Relaxed crystal structures

SiO2 (Cc), relaxed in r2SCAN+rVV10:
{"group": "Cc", "cell": {"a": 5.025, "b": 8.437, "c": 8.154, "beta": 92.82}, "sites": [["Si", "4a", 0.004, 0.3855, 0.062], ["Si", "4a", 1.0003, 0.7218, 0.9358], ["O", "4a", 0.7014, 0.3636, -0.0104], ["O", "4a", 0.0408, 0.3279, 0.2489], ["O", "4a", 0.0704, 0.5725, 0.0546], ["O", "4a", 0.199, 0.2828, 0.9518]]}

SiO2 (P21), relaxed in r2SCAN+rVV10:
{"group": "P2_1", "cell": {"a": 8.691, "b": 4.944, "c": 7.333, "beta": 115.44}, "sites": [["Si", "2a", 0.1094, 0.8386, 0.0961], ["Si", "2a", 0.1097, 0.8624, 0.5112], ["Si", "2a", 0.3846, 0.865, 0.9406], ["O", "2a", 0.2678, 0.7605, 0.0479], ["O", "2a", 0.0529, 0.1474, 0.0289], ["O", "2a", 0.1691, 0.8014, 0.3354], ["O", "2a", 0.0369, 0.5911, 0.5685], ["O", "2a", 0.2688, 0.966, 0.7122], ["O", "2a", 0.5021, 0.6169, 0.9335]]}

SiO2 (I4/m), relaxed in r2SCAN+rVV10:
{"group": "I4/m", "cell": {"a": 11.89, "c": 7.46}, "sites": [["Si", "8h", 0.3348, 0.4112, 0], ["Si", "16i", 0.6599, 0.9136, 0.7946], ["O", "8h", 0.4544, 0.3497, 0], ["O", "8h", 0.6798, 0.877, 0], ["O", "16i", 0.3542, 0.9514, 0.7845], ["O", "16i", 0.2669, 0.3747, 0.822]]}

SiO2 (C2/m), relaxed in r2SCAN+rVV10:
{"group": "C2/m", "cell": {"a": 7.445, "b": 12.761, "c": 7.165, "beta": 119.17}, "sites": [["Si", "8j", 0.0083, 0.1672, 0.2168], ["Si", "8j", 0.6584, 0.1139, 0.3261], ["O", "4g", 0, 0.1276, 0], ["O", "4i", 0.5491, 0, 0.2694], ["O", "8j", 0.8219, 0.1179, 0.2397], ["O", "8j", -0.0105, 0.2943, 0.215], ["O", "8j", 0.2243, 0.1307, 0.4174]]}

SiO2 (I-4m2), relaxed in r2SCAN+rVV10:
{"group": "I-4m2", "cell": {"a": 8.678, "c": 4.934}, "sites": [["Si", "8g", 0.1757, 0.1757, 0], ["O", "8i", 0.2009, 0, 0.0993], ["O", "8h", 0.7893, 0.2893, 0.25]]}

SiO2 (Pmn21), relaxed in r2SCAN+rVV10:
{"group": "Pmn2_1", "cell": {"a": 8.518, "b": 8.628, "c": 4.849}, "sites": [["Si", "4b", 0.183, 0.0775, 0], ["Si", "4b", 0.183, 0.4172, 0.1993], ["O", "2a", 0, 0.0538, 0.0687], ["O", "2a", 0, 0.4161, 0.2856], ["O", "4b", 0.2125, 0.5495, 0.9697], ["O", "4b", 0.2152, 0.0452, 0.6772], ["O", "4b", 0.2349, 0.2521, 0.0735]]}
